Relaxed structures from a DFT study of an adlayer of CH3C on Rh(211)

They can include metastable forms and reference structures, such as a clean host or a free molecule. Learned potentials proposed many of the starting structures, and made any amorphous part.

A slab (C16H24Rh72), relaxed in rev-vdW-DF2 with the first 36 atoms held:
112
Lattice="10.4379 0 0 -2.0876 10.227 0 0 0 25" pbc="T T F"
Rh 9.394 0.852 6
Rh 7.307 2.557 6
Rh 5.219 4.261 6
Rh 3.131 5.966 6
Rh 1.044 7.67 6
Rh -1.044 9.375 6
Rh 3.479 0 6.778
Rh 1.392 1.704 6.778
Rh -0.696 3.409 6.778
Rh 7.654 5.114 6.778
Rh 5.567 6.818 6.778
Rh 3.479 8.523 6.778
Rh 5.915 0.852 7.556
Rh 3.827 2.557 7.556
Rh 1.74 4.261 7.556
Rh -0.348 5.966 7.556
Rh 8.002 7.67 7.556
Rh 5.915 9.375 7.556
Rh 0 0 8.334
Rh 8.35 1.704 8.334
Rh 6.263 3.409 8.334
Rh 4.175 5.114 8.334
Rh 2.088 6.818 8.334
Rh 0 8.523 8.334
Rh 2.436 0.852 9.112
Rh 0.348 2.557 9.112
Rh 8.698 4.261 9.112
Rh 6.611 5.966 9.112
Rh 4.523 7.67 9.112
Rh 2.436 9.375 9.112
Rh 6.959 0 9.89
Rh 4.871 1.704 9.89
Rh 2.783 3.409 9.89
Rh 0.696 5.114 9.89
Rh -1.392 6.818 9.89
Rh 6.959 8.523 9.89
Rh 5.211 4.253 10.638
Rh -1.05 9.365 10.641
Rh 9.392 0.857 10.665
Rh 7.31 2.553 10.659
Rh 3.126 5.972 10.654
Rh 1.044 7.678 10.652
Rh 1.372 1.678 11.445
Rh 9.733 3.404 11.416
Rh 7.653 5.08 11.437
Rh 5.546 6.817 11.422
Rh 3.472 8.523 11.426
Rh 1.383 10.195 11.446
Rh 3.814 2.529 12.137
Rh 7.981 7.636 12.122
Rh 5.918 0.846 12.18
Rh 1.726 4.261 12.165
Rh -0.333 5.959 12.162
Rh 5.903 9.386 12.173
Rh 4.218 5.117 13.034
Rh 8.35 10.175 13.041
Rh 8.299 1.655 13.094
Rh 6.239 3.439 13.066
Rh 2.038 6.795 13.055
Rh -0.021 8.578 13.084
Rh 6.612 5.97 13.68
Rh 2.385 0.882 13.871
Rh 0.295 2.482 13.912
Rh 8.663 4.198 13.912
Rh 4.459 7.592 13.936
Rh 2.37 9.357 13.934
Rh 2.793 3.414 14.441
Rh 4.88 1.753 14.506
Rh 0.674 5.085 14.519
Rh 9.026 6.826 14.462
Rh 6.98 8.493 14.457
C 4.816 3.848 14.623
C -1.425 8.878 14.638
Rh 4.828 10.149 14.604
C 8.947 2.421 14.8
C 2.627 7.547 14.775
C 1.636 2.08 15.326
C 5.162 0.137 15.55
C -1.02 5.213 15.498
C 5.364 8.436 15.532
H 6.166 5.029 15.868
C 5.249 4.406 15.97
C 2.207 7.121 16.141
C -1.078 9.226 16.074
C 8.58 2.018 16.189
H -0.055 9.632 16.152
H 8.693 0.923 16.308
H 2.336 6.023 16.259
H 1.141 7.358 16.302
H 7.527 2.273 16.398
H 4.465 5.043 16.413
H -1.782 9.966 16.482
H 5.486 3.596 16.685
H -1.139 8.329 16.72
C 1.577 2.056 16.822
H 9.212 2.511 16.943
H 2.786 7.615 16.936
C 4.866 0.114 17.019
C 9.241 5.131 16.984
C 5.485 8.088 16.983
H 6 7.121 17.103
H 0.692 1.53 17.213
H 2.472 1.577 17.249
H 1.54 3.093 17.201
H 1.784 9.912 17.227
H 8.207 4.852 17.252
H 4.874 1.145 17.418
H -0.513 4.398 17.443
H -0.982 6.11 17.447
H 4.513 8.005 17.496
H 6.073 8.857 17.517
H 3.525 9.771 17.592

A slab (C16H24Rh72), relaxed in rev-vdW-DF2 with the first 36 atoms held:
112
Lattice="10.4379 0 0 -2.0876 10.227 0 0 0 25" pbc="T T F"
Rh 9.394 0.852 6
Rh 7.307 2.557 6
Rh 5.219 4.261 6
Rh 3.131 5.966 6
Rh 1.044 7.67 6
Rh -1.044 9.375 6
Rh 3.479 0 6.778
Rh 1.392 1.704 6.778
Rh -0.696 3.409 6.778
Rh 7.654 5.114 6.778
Rh 5.567 6.818 6.778
Rh 3.479 8.523 6.778
Rh 5.915 0.852 7.556
Rh 3.827 2.557 7.556
Rh 1.74 4.261 7.556
Rh -0.348 5.966 7.556
Rh 8.002 7.67 7.556
Rh 5.915 9.375 7.556
Rh 0 0 8.334
Rh 8.35 1.704 8.334
Rh 6.263 3.409 8.334
Rh 4.175 5.114 8.334
Rh 2.088 6.818 8.334
Rh 0 8.523 8.334
Rh 2.436 0.852 9.112
Rh 0.348 2.557 9.112
Rh 8.698 4.261 9.112
Rh 6.611 5.966 9.112
Rh 4.523 7.67 9.112
Rh 2.436 9.375 9.112
Rh 6.959 0 9.89
Rh 4.871 1.704 9.89
Rh 2.783 3.409 9.89
Rh 0.696 5.114 9.89
Rh -1.392 6.818 9.89
Rh 6.959 8.523 9.89
Rh 5.206 4.254 10.643
Rh 3.13 5.964 10.649
Rh -1.053 9.358 10.649
Rh 9.385 0.85 10.657
Rh 7.299 2.549 10.669
Rh 1.048 7.666 10.65
Rh 1.356 1.699 11.437
Rh 9.739 3.399 11.415
Rh 7.633 5.087 11.444
Rh 5.549 6.8 11.422
Rh 3.472 8.505 11.439
Rh 1.376 10.2 11.42
Rh 3.8 2.531 12.124
Rh 1.74 4.272 12.148
Rh -0.355 5.948 12.148
Rh 5.92 0.842 12.174
Rh 7.984 7.644 12.151
Rh 5.91 9.373 12.17
Rh 6.205 3.414 13.037
Rh 8.298 1.65 13.081
Rh 4.205 5.132 13.089
Rh 2.086 6.839 13.086
Rh -2.046 10.192 13.054
Rh 0.048 8.56 13.159
Rh 2.439 0.879 13.682
Rh 4.522 7.604 13.806
Rh 2.421 9.394 13.837
Rh 0.265 2.476 13.929
Rh 8.64 4.2 13.898
Rh 6.643 5.927 13.869
Rh 4.852 1.752 14.475
Rh 2.784 3.392 14.458
Rh 0.718 5.084 14.49
Rh -1.344 6.849 14.516
Rh 6.979 8.521 14.491
C 4.784 3.828 14.644
Rh 4.821 10.151 14.581
C 0.775 7.104 14.671
C -1.474 8.997 14.655
C 8.892 2.44 14.797
C 7.967 5.422 15.307
C 5.133 0.111 15.492
C 1.125 3.415 15.49
C 5.276 8.401 15.465
C -1.136 9.619 15.998
H -0.178 10.18 15.963
C 4.991 4.3 16.073
H 5.425 5.311 16.101
C 1.231 7.429 16.081
C 8.49 2.041 16.177
H 2.298 7.177 16.192
H 0.173 0.117 16.281
H 7.403 2.19 16.306
H 1.103 8.489 16.326
H 8.701 0.969 16.351
H 5.641 3.613 16.639
H 4.023 4.351 16.606
C 7.97 5.309 16.801
H 0.66 6.844 16.829
H -1.063 8.863 16.8
C 5.137 8.016 16.902
C 4.824 0.099 16.959
H 9.011 2.624 16.951
C 1.091 3.268 16.979
H 3.791 0.437 17.149
H 4.108 7.698 17.141
H 7.422 4.431 17.172
H 9.011 5.224 17.158
H 5.8 7.173 17.151
H 1.075 2.204 17.272
H 7.535 6.206 17.273
H 1.984 3.729 17.434
H 0.209 3.759 17.426
H 2.859 9.331 17.414
H 5.504 0.789 17.49
H 5.396 8.859 17.567

A slab (C18H27Rh72), relaxed in rev-vdW-DF2 with the first 36 atoms held:
117
Lattice="10.4379 0 0 -2.0876 10.227 0 0 0 25" pbc="T T F"
Rh 9.394 0.852 6
Rh 7.307 2.557 6
Rh 5.219 4.261 6
Rh 3.131 5.966 6
Rh 1.044 7.67 6
Rh -1.044 9.375 6
Rh 3.479 0 6.778
Rh 1.392 1.704 6.778
Rh -0.696 3.409 6.778
Rh 7.654 5.114 6.778
Rh 5.567 6.818 6.778
Rh 3.479 8.523 6.778
Rh 5.915 0.852 7.556
Rh 3.827 2.557 7.556
Rh 1.74 4.261 7.556
Rh -0.348 5.966 7.556
Rh 8.002 7.67 7.556
Rh 5.915 9.375 7.556
Rh 0 0 8.334
Rh 8.35 1.704 8.334
Rh 6.263 3.409 8.334
Rh 4.175 5.114 8.334
Rh 2.088 6.818 8.334
Rh 0 8.523 8.334
Rh 2.436 0.852 9.112
Rh 0.348 2.557 9.112
Rh 8.698 4.261 9.112
Rh 6.611 5.966 9.112
Rh 4.523 7.67 9.112
Rh 2.436 9.375 9.112
Rh 6.959 0 9.89
Rh 4.871 1.704 9.89
Rh 2.783 3.409 9.89
Rh 0.696 5.114 9.89
Rh -1.392 6.818 9.89
Rh 6.959 8.523 9.89
Rh 5.207 4.246 10.635
Rh 9.387 0.855 10.653
Rh 7.306 2.549 10.664
Rh 3.124 5.964 10.664
Rh 1.048 7.664 10.653
Rh -1.058 9.358 10.65
Rh 1.358 1.695 11.44
Rh 9.738 3.414 11.412
Rh 7.631 5.093 11.412
Rh 5.551 6.79 11.412
Rh 3.485 8.519 11.411
Rh 1.39 10.192 11.44
Rh 3.799 2.523 12.128
Rh 5.933 0.848 12.185
Rh 1.732 4.278 12.185
Rh -0.345 5.966 12.205
Rh 7.982 7.645 12.172
Rh 5.914 9.378 12.205
Rh 8.308 1.664 13.106
Rh 6.238 3.443 13.063
Rh 4.213 5.096 13.063
Rh 2.056 6.768 13.106
Rh -0.033 8.547 13.08
Rh -2.057 10.2 13.079
Rh 2.448 0.868 13.692
Rh 8.656 4.258 13.742
Rh 4.528 7.629 13.742
Rh 6.623 5.98 13.829
Rh 0.304 2.524 13.93
Rh 2.412 9.325 13.93
Rh 4.869 1.719 14.468
Rh 2.798 3.411 14.468
C 4.831 3.787 14.618
Rh 0.649 5.107 14.618
C -1.309 9.052 14.634
Rh 4.874 10.179 14.618
C 8.914 2.581 14.746
Rh -1.381 6.857 14.656
C 2.833 7.545 14.746
Rh 6.995 8.54 14.655
C 5.172 0.125 15.542
C 1.176 3.389 15.543
C 7.253 6.752 15.554
H 1.992 0.306 15.73
C -0.801 9.68 15.915
C -0.269 6.042 15.979
C 5.973 9.467 15.979
C 5.127 4.149 16.06
C 8.532 2.469 16.185
C 2.798 7.15 16.185
H 7.46 2.229 16.276
H 6.2 4.052 16.277
H 4.818 5.181 16.276
H 2.777 6.051 16.277
H -0.246 8.947 16.525
H -1.632 10.091 16.512
H 9.106 1.673 16.687
H 8.73 3.422 16.706
H 3.691 7.535 16.708
H 1.902 7.553 16.685
H 4.582 3.483 16.759
C 4.823 0.105 16.998
C 1.227 3.044 16.998
C 7.009 6.454 16.995
H 3.731 0.123 17.146
H 1.472 1.98 17.146
H 7.322 5.432 17.264
H 5.945 6.557 17.264
H 5.244 0.994 17.501
H 0.276 3.247 17.516
H 2.008 3.641 17.503
C -0.213 6.059 17.461
H 3.132 9.445 17.517
C 5.979 9.526 17.461
H 7.581 7.155 17.625
H 7.613 0.227 17.843
H 0.787 5.8 17.843
H -0.922 5.315 17.867
H -0.509 7.04 17.872
H 5.392 8.681 17.867
H 7 9.431 17.87

A slab (C18H27Rh72), relaxed in rev-vdW-DF2 with the first 36 atoms held:
117
Lattice="10.4379 0 0 -2.0876 10.227 0 0 0 25" pbc="T T F"
Rh 9.394 0.852 6
Rh 7.307 2.557 6
Rh 5.219 4.261 6
Rh 3.131 5.966 6
Rh 1.044 7.67 6
Rh -1.044 9.375 6
Rh 3.479 0 6.778
Rh 1.392 1.704 6.778
Rh -0.696 3.409 6.778
Rh 7.654 5.114 6.778
Rh 5.567 6.818 6.778
Rh 3.479 8.523 6.778
Rh 5.915 0.852 7.556
Rh 3.827 2.557 7.556
Rh 1.74 4.261 7.556
Rh -0.348 5.966 7.556
Rh 8.002 7.67 7.556
Rh 5.915 9.375 7.556
Rh 0 0 8.334
Rh 8.35 1.704 8.334
Rh 6.263 3.409 8.334
Rh 4.175 5.114 8.334
Rh 2.088 6.818 8.334
Rh 0 8.523 8.334
Rh 2.436 0.852 9.112
Rh 0.348 2.557 9.112
Rh 8.698 4.261 9.112
Rh 6.611 5.966 9.112
Rh 4.523 7.67 9.112
Rh 2.436 9.375 9.112
Rh 6.959 0 9.89
Rh 4.871 1.704 9.89
Rh 2.783 3.409 9.89
Rh 0.696 5.114 9.89
Rh -1.392 6.818 9.89
Rh 6.959 8.523 9.89
Rh 5.207 4.246 10.635
Rh 9.387 0.855 10.653
Rh 7.306 2.55 10.664
Rh 3.124 5.964 10.664
Rh 1.048 7.664 10.653
Rh -1.058 9.358 10.65
Rh 1.358 1.696 11.44
Rh 9.738 3.414 11.412
Rh 7.631 5.093 11.412
Rh 5.551 6.79 11.412
Rh 3.485 8.519 11.412
Rh 1.389 10.192 11.441
Rh 3.8 2.523 12.128
Rh 5.933 0.848 12.184
Rh 1.732 4.278 12.185
Rh -0.345 5.966 12.205
Rh 7.982 7.645 12.172
Rh 5.915 9.378 12.205
Rh 8.308 1.664 13.106
Rh 6.238 3.443 13.063
Rh 4.213 5.096 13.063
Rh 2.056 6.768 13.106
Rh -0.033 8.547 13.081
Rh -2.057 10.2 13.079
Rh 2.448 0.868 13.692
Rh 8.656 4.258 13.742
Rh 4.528 7.628 13.742
Rh 6.623 5.98 13.829
Rh 0.304 2.523 13.931
Rh 2.413 9.325 13.929
Rh 4.87 1.719 14.467
Rh 2.798 3.411 14.468
C 4.831 3.786 14.618
Rh 0.649 5.106 14.618
C -1.311 9.053 14.634
Rh 4.875 10.18 14.617
C 8.914 2.581 14.746
Rh -1.381 6.857 14.656
C 2.833 7.545 14.747
Rh 6.995 8.54 14.655
C 5.173 0.125 15.542
C 1.176 3.388 15.543
C 7.253 6.752 15.554
H 2.002 0.296 15.731
C -0.804 9.682 15.915
C -0.268 6.042 15.979
C 5.974 9.467 15.979
C 5.126 4.148 16.061
C 8.532 2.469 16.185
C 2.798 7.151 16.186
H 7.459 2.229 16.275
H 6.199 4.051 16.277
H 4.816 5.179 16.277
H 2.776 6.052 16.278
H -0.264 8.945 16.534
H -1.634 10.108 16.504
H 9.106 1.673 16.687
H 8.729 3.422 16.706
H 3.691 7.535 16.709
H 1.902 7.554 16.685
H 4.582 3.48 16.758
C 4.823 0.105 16.997
C 1.226 3.044 17
C 7.009 6.454 16.995
H 3.731 0.124 17.142
H 1.471 1.979 17.15
H 7.322 5.432 17.264
H 5.945 6.556 17.264
H 5.245 0.993 17.501
H 0.276 3.248 17.517
H 2.008 3.641 17.503
C -0.213 6.058 17.461
H 3.13 9.445 17.516
C 5.979 9.526 17.46
H 7.581 7.155 17.625
H 7.612 0.227 17.842
H 0.787 5.798 17.843
H -0.924 5.315 17.866
H -0.509 7.04 17.87
H 5.393 8.682 17.867
H 7 9.432 17.871

A slab (C18H27Rh72), relaxed in rev-vdW-DF2 with the first 36 atoms held:
117
Lattice="10.4379 0 0 -2.0876 10.227 0 0 0 25" pbc="T T F"
Rh 9.394 0.852 6
Rh 7.307 2.557 6
Rh 5.219 4.261 6
Rh 3.131 5.966 6
Rh 1.044 7.67 6
Rh -1.044 9.375 6
Rh 3.479 0 6.778
Rh 1.392 1.704 6.778
Rh -0.696 3.409 6.778
Rh 7.654 5.114 6.778
Rh 5.567 6.818 6.778
Rh 3.479 8.523 6.778
Rh 5.915 0.852 7.556
Rh 3.827 2.557 7.556
Rh 1.74 4.261 7.556
Rh -0.348 5.966 7.556
Rh 8.002 7.67 7.556
Rh 5.915 9.375 7.556
Rh 0 0 8.334
Rh 8.35 1.704 8.334
Rh 6.263 3.409 8.334
Rh 4.175 5.114 8.334
Rh 2.088 6.818 8.334
Rh 0 8.523 8.334
Rh 2.436 0.852 9.112
Rh 0.348 2.557 9.112
Rh 8.698 4.261 9.112
Rh 6.611 5.966 9.112
Rh 4.523 7.67 9.112
Rh 2.436 9.375 9.112
Rh 6.959 0 9.89
Rh 4.871 1.704 9.89
Rh 2.783 3.409 9.89
Rh 0.696 5.114 9.89
Rh -1.392 6.818 9.89
Rh 6.959 8.523 9.89
Rh 5.216 4.249 10.638
Rh -1.058 9.36 10.646
Rh 9.383 0.859 10.659
Rh 7.309 2.558 10.663
Rh 3.127 5.966 10.66
Rh 1.047 7.664 10.65
Rh 1.363 1.694 11.431
Rh 9.727 3.41 11.434
Rh 5.547 6.799 11.412
Rh 3.482 8.526 11.41
Rh 1.389 10.187 11.439
Rh 7.652 5.087 11.454
Rh 3.807 2.518 12.117
Rh 5.935 0.856 12.179
Rh 1.731 4.267 12.157
Rh -0.351 5.966 12.197
Rh 7.969 7.646 12.155
Rh 5.903 9.38 12.203
Rh 8.311 1.677 13.125
Rh 6.264 3.439 13.082
Rh 4.222 5.097 13.052
Rh 2.042 6.764 13.068
Rh -0.046 8.525 13.084
Rh -2.053 10.21 13.065
Rh 2.445 0.857 13.683
Rh 6.571 5.994 13.819
Rh 4.482 7.622 13.753
Rh 0.323 2.504 13.912
Rh 2.383 9.306 13.931
Rh 8.671 4.27 13.986
Rh 2.832 3.403 14.431
Rh 4.862 1.702 14.454
C 4.856 3.767 14.614
Rh 0.696 5.077 14.58
Rh 8.969 6.885 14.602
Rh 6.946 8.598 14.636
C -1.344 9.048 14.621
Rh 4.819 10.175 14.605
C 2.769 7.511 14.743
C 8.961 2.483 14.803
C 5.118 0.111 15.542
C 1.225 3.34 15.507
C 7.121 6.829 15.524
C -0.945 5.284 15.631
H 2.005 0.199 15.769
C -0.82 9.602 15.93
C 5.885 9.452 15.982
C 5.162 4.064 16.068
C 8.664 2.154 16.221
H 2.717 5.966 16.223
C 2.632 7.066 16.163
H 6.246 3.997 16.252
H 7.58 1.997 16.355
H 4.811 5.066 16.352
H 9.186 1.231 16.513
H -0.296 8.819 16.508
H -1.634 10.015 16.55
H 1.651 7.356 16.581
H 4.66 3.337 16.736
H 3.424 7.507 16.794
C 1.387 2.95 16.948
H 8.983 2.956 16.896
C 6.763 6.561 16.945
C 4.755 0.087 16.993
H 2.01 2.043 17.023
H 3.665 0.173 17.13
C -0.947 5.269 17.135
H 5.695 6.773 17.11
H 6.938 5.524 17.25
H 5.228 0.934 17.521
H 0.435 2.732 17.455
H 1.896 3.75 17.515
H -0.009 4.859 17.532
H -1.025 6.304 17.508
H 2.991 9.391 17.497
C 5.828 9.491 17.466
H 8.66 4.704 17.586
H 7.345 7.211 17.619
H 7.499 0.214 17.831
H 5.173 8.686 17.842
H 6.822 9.34 17.923

A slab (C18H27Rh72), relaxed in rev-vdW-DF2 with the first 36 atoms held:
117
Lattice="10.4379 0 0 -2.0876 10.227 0 0 0 25" pbc="T T F"
Rh 9.394 0.852 6
Rh 7.307 2.557 6
Rh 5.219 4.261 6
Rh 3.131 5.966 6
Rh 1.044 7.67 6
Rh -1.044 9.375 6
Rh 3.479 0 6.778
Rh 1.392 1.704 6.778
Rh -0.696 3.409 6.778
Rh 7.654 5.114 6.778
Rh 5.567 6.818 6.778
Rh 3.479 8.523 6.778
Rh 5.915 0.852 7.556
Rh 3.827 2.557 7.556
Rh 1.74 4.261 7.556
Rh -0.348 5.966 7.556
Rh 8.002 7.67 7.556
Rh 5.915 9.375 7.556
Rh 0 0 8.334
Rh 8.35 1.704 8.334
Rh 6.263 3.409 8.334
Rh 4.175 5.114 8.334
Rh 2.088 6.818 8.334
Rh 0 8.523 8.334
Rh 2.436 0.852 9.112
Rh 0.348 2.557 9.112
Rh 8.698 4.261 9.112
Rh 6.611 5.966 9.112
Rh 4.523 7.67 9.112
Rh 2.436 9.375 9.112
Rh 6.959 0 9.89
Rh 4.871 1.704 9.89
Rh 2.783 3.409 9.89
Rh 0.696 5.114 9.89
Rh -1.392 6.818 9.89
Rh 6.959 8.523 9.89
Rh 9.393 0.85 10.644
Rh 5.214 4.261 10.641
Rh 7.303 2.544 10.672
Rh 3.118 5.952 10.658
Rh 1.054 7.686 10.651
Rh -1.05 9.368 10.667
Rh 1.369 1.685 11.419
Rh 9.731 3.381 11.424
Rh 7.656 5.105 11.398
Rh 5.556 6.804 11.399
Rh 3.465 8.517 11.427
Rh 1.394 10.216 11.433
Rh 5.894 9.366 12.14
Rh 5.9 0.829 12.206
Rh 3.828 2.543 12.191
Rh 1.732 4.253 12.19
Rh -0.321 6 12.184
Rh 8.002 7.664 12.169
Rh 4.194 5.084 12.975
Rh 10.387 0.043 13.076
Rh 6.252 3.358 13.129
Rh 2.078 6.739 13.108
Rh -0.087 8.5 13.12
Rh 8.362 1.703 13.293
Rh 8.699 4.27 13.679
Rh 4.518 7.614 13.73
Rh 2.396 0.83 13.757
Rh 0.427 2.575 13.841
Rh 6.528 5.903 13.787
Rh 2.355 9.265 14.067
Rh 6.925 8.489 14.463
Rh 4.857 10.154 14.535
Rh 4.816 1.676 14.61
C 7.545 3.028 14.604
Rh 2.862 3.444 14.573
Rh 0.633 5.104 14.604
Rh 8.974 6.738 14.589
C 9.012 0.286 14.711
C 2.881 7.43 14.783
C 0.474 9.397 14.797
C 7.142 6.79 15.446
C 1.122 3.409 15.54
C 5.347 0.06 15.639
C 4.033 2.821 15.922
C -0.409 5.957 15.954
C 9.471 0.548 16.129
H 0.11 0.751 16.142
C 7.374 3.102 16.085
H 3.088 5.814 16.15
C 2.913 6.904 16.178
C 0.064 9.264 16.224
H 6.635 3.885 16.303
H -1.008 9.026 16.298
H 7.01 2.155 16.513
H 8.953 1.395 16.593
H 8.324 3.382 16.572
H 1.964 7.081 16.71
H 0.619 8.455 16.726
H 3.722 7.381 16.751
H 7.198 9.892 16.773
H 0.264 10.205 16.768
H 5.603 6.466 16.909
C 6.698 6.577 16.858
C 0.916 3.04 16.971
C 3.3 10.058 17.117
H 1.333 2.046 17.201
H -0.15 3.029 17.251
H 7.152 5.675 17.299
C 4.175 3.053 17.379
C -0.484 5.95 17.435
H 3.992 9.242 17.382
H 6.985 7.434 17.495
H 2.309 9.805 17.53
H 5.741 0.737 17.637
H 1.422 3.771 17.625
H 5.214 2.938 17.726
H 3.815 4.054 17.674
H 9.322 5.107 17.77
H -0.939 6.875 17.826
H 3.568 2.307 17.924
H 0.506 5.813 17.902

A slab (C20H30Rh72), relaxed in rev-vdW-DF2 with the first 36 atoms held:
122
Lattice="10.4379 0 0 -2.0876 10.227 0 0 0 25" pbc="T T F"
Rh 9.394 0.852 6
Rh 7.307 2.557 6
Rh 5.219 4.261 6
Rh 3.131 5.966 6
Rh 1.044 7.67 6
Rh -1.044 9.375 6
Rh 3.479 0 6.778
Rh 1.392 1.704 6.778
Rh -0.696 3.409 6.778
Rh 7.654 5.114 6.778
Rh 5.567 6.818 6.778
Rh 3.479 8.523 6.778
Rh 5.915 0.852 7.556
Rh 3.827 2.557 7.556
Rh 1.74 4.261 7.556
Rh -0.348 5.966 7.556
Rh 8.002 7.67 7.556
Rh 5.915 9.375 7.556
Rh 0 0 8.334
Rh 8.35 1.704 8.334
Rh 6.263 3.409 8.334
Rh 4.175 5.114 8.334
Rh 2.088 6.818 8.334
Rh 0 8.523 8.334
Rh 2.436 0.852 9.112
Rh 0.348 2.557 9.112
Rh 8.698 4.261 9.112
Rh 6.611 5.966 9.112
Rh 4.523 7.67 9.112
Rh 2.436 9.375 9.112
Rh 6.959 0 9.89
Rh 4.871 1.704 9.89
Rh 2.783 3.409 9.89
Rh 0.696 5.114 9.89
Rh -1.392 6.818 9.89
Rh 6.959 8.523 9.89
Rh 1.046 7.666 10.631
Rh -1.039 9.385 10.625
Rh 9.39 0.848 10.662
Rh 7.3 2.544 10.652
Rh 5.22 4.258 10.67
Rh 3.136 5.954 10.651
Rh 3.447 0.002 11.431
Rh 1.395 1.702 11.414
Rh 9.743 3.397 11.424
Rh 5.574 6.794 11.438
Rh 3.473 8.523 11.393
Rh 7.651 5.081 11.472
Rh -0.352 5.937 12.143
Rh 5.899 0.875 12.194
Rh 3.815 2.571 12.195
Rh 1.738 4.247 12.207
Rh 8.015 7.677 12.164
Rh 5.906 9.372 12.176
Rh 2.116 6.862 13.043
Rh 8.336 10.135 13.029
Rh 8.293 1.678 13.07
Rh 0.016 8.468 13.063
Rh 6.215 3.418 13.17
Rh 4.18 5.108 13.192
Rh 2.426 9.372 13.658
Rh 4.469 7.671 13.79
Rh 2.41 0.795 13.884
Rh 0.284 2.411 13.906
Rh 6.639 5.965 13.908
Rh 8.742 4.206 13.952
Rh 6.869 0.015 14.568
Rh 4.811 1.628 14.594
Rh 2.704 3.407 14.594
C 5.488 4.561 14.641
Rh 0.781 5.202 14.596
Rh -1.337 6.778 14.553
C 0.802 7.344 14.602
Rh 6.889 8.507 14.563
C 0.642 0.588 14.752
C 8.934 2.425 14.785
C 5.063 8.506 15.47
C 3.097 1.734 15.585
C -0.923 5.071 15.6
C 7.403 6.909 15.584
C 2.036 4.585 15.907
C 1.178 7.933 15.948
H 1.44 9.009 15.882
C 5.892 0.883 15.959
C 5.449 4.357 16.12
H 7.712 9.708 16.107
C -1.722 10.207 16.087
C 8.64 2.051 16.194
H 8.438 0.974 16.274
H -0.981 9.423 16.3
H 4.778 3.544 16.427
H 2.032 7.391 16.37
H 7.745 2.581 16.548
H 6.467 4.124 16.474
H 5.122 5.281 16.619
H 0.342 7.839 16.668
C 4.6 8.124 16.835
H 0.361 0.701 16.916
H 9.478 2.292 16.861
H 3.535 8.363 16.948
C 2.812 1.508 17.032
H 4.734 7.05 17.033
C -0.969 4.785 17.063
C 7.392 6.905 17.087
H 2.87 0.444 17.322
H 1.817 1.887 17.309
H -0.278 3.967 17.311
C 2.366 4.949 17.304
H 3.128 5.745 17.282
C 5.916 0.894 17.443
H 8.471 4.513 17.439
H 6.991 5.985 17.54
H 8.416 7.041 17.464
H 6.815 7.747 17.48
H 3.543 2.057 17.65
H -0.627 5.667 17.631
H 5.139 8.674 17.625
H 5.152 0.203 17.839
H 5.68 1.897 17.837
H 6.89 0.585 17.852
H 2.797 4.109 17.873
H 1.502 5.35 17.856

A slab (C20H30Rh72), relaxed in rev-vdW-DF2 with the first 36 atoms held:
122
Lattice="10.4379 0 0 -2.0876 10.227 0 0 0 25" pbc="T T F"
Rh 9.394 0.852 6
Rh 7.307 2.557 6
Rh 5.219 4.261 6
Rh 3.131 5.966 6
Rh 1.044 7.67 6
Rh -1.044 9.375 6
Rh 3.479 0 6.778
Rh 1.392 1.704 6.778
Rh -0.696 3.409 6.778
Rh 7.654 5.114 6.778
Rh 5.567 6.818 6.778
Rh 3.479 8.523 6.778
Rh 5.915 0.852 7.556
Rh 3.827 2.557 7.556
Rh 1.74 4.261 7.556
Rh -0.348 5.966 7.556
Rh 8.002 7.67 7.556
Rh 5.915 9.375 7.556
Rh 0 0 8.334
Rh 8.35 1.704 8.334
Rh 6.263 3.409 8.334
Rh 4.175 5.114 8.334
Rh 2.088 6.818 8.334
Rh 0 8.523 8.334
Rh 2.436 0.852 9.112
Rh 0.348 2.557 9.112
Rh 8.698 4.261 9.112
Rh 6.611 5.966 9.112
Rh 4.523 7.67 9.112
Rh 2.436 9.375 9.112
Rh 6.959 0 9.89
Rh 4.871 1.704 9.89
Rh 2.783 3.409 9.89
Rh 0.696 5.114 9.89
Rh -1.392 6.818 9.89
Rh 6.959 8.523 9.89
Rh 7.32 2.568 10.639
Rh -1.037 9.386 10.63
Rh 9.384 0.846 10.658
Rh 5.221 4.263 10.669
Rh 3.132 5.958 10.663
Rh 1.047 7.666 10.651
Rh 3.465 0.012 11.415
Rh 1.386 1.693 11.415
Rh 9.733 3.392 11.428
Rh 3.466 8.498 11.418
Rh 7.647 5.09 11.469
Rh 5.551 6.786 11.464
Rh 1.725 4.228 12.13
Rh -0.355 5.934 12.144
Rh 5.924 0.903 12.17
Rh 3.817 2.557 12.166
Rh 8.019 7.676 12.157
Rh 5.897 9.371 12.179
Rh 8.325 10.136 13.016
Rh 8.28 1.672 13.081
Rh 6.189 3.428 13.149
Rh 0.009 8.445 13.075
Rh 4.193 5.153 13.332
Rh 2.131 6.818 13.292
Rh 2.423 9.376 13.673
Rh 4.543 7.746 13.837
Rh 2.365 0.764 13.897
Rh 0.254 2.394 13.923
Rh 8.668 4.178 13.945
Rh 6.65 5.996 13.94
Rh 0.696 5.014 14.448
Rh 2.709 3.337 14.458
Rh -1.371 6.763 14.526
Rh 6.87 0.045 14.58
Rh 4.786 1.618 14.575
C 1.255 8.119 14.591
Rh 6.925 8.542 14.591
C 5.588 4.544 14.678
C 0.599 0.578 14.762
C 8.903 2.427 14.812
C 2.676 5.37 14.775
C 3.054 1.756 15.546
C -0.898 5.093 15.536
C 5.137 8.573 15.537
C 7.437 6.934 15.617
C 5.853 0.903 15.958
C 5.59 4.302 16.148
C 1.093 8.222 16.074
H 7.619 9.792 16.145
C -1.783 10.217 16.101
C 8.631 2.089 16.237
C 2.831 5.624 16.258
H 0.812 9.257 16.314
H -1.103 9.381 16.305
H 8.416 1.02 16.355
H 4.902 3.498 16.445
H 6.609 4.016 16.447
H 3.558 6.419 16.446
H 0.317 7.543 16.471
H 7.748 2.632 16.601
H 2.037 8.011 16.593
H 5.33 5.218 16.696
H 1.877 5.916 16.717
H 3.164 4.72 16.787
H 0.368 0.71 16.93
H 9.483 2.345 16.881
C 2.709 1.766 17.002
C -0.7 4.818 16.999
C 4.798 8.292 16.962
H 0.054 4.027 17.142
C 7.51 6.872 17.117
H 1.696 2.167 17.166
H 3.737 8.499 17.161
H 5.002 7.254 17.259
C 5.808 0.945 17.44
H 8.555 7.004 17.435
H 2.761 0.765 17.47
H 8.817 4.507 17.518
H -0.32 5.716 17.514
H 7.156 5.921 17.545
H 3.406 2.418 17.557
H 6.951 7.683 17.594
H 5.382 8.94 17.64
H 5.032 0.253 17.814
H 5.538 1.952 17.801
H 6.763 0.661 17.908
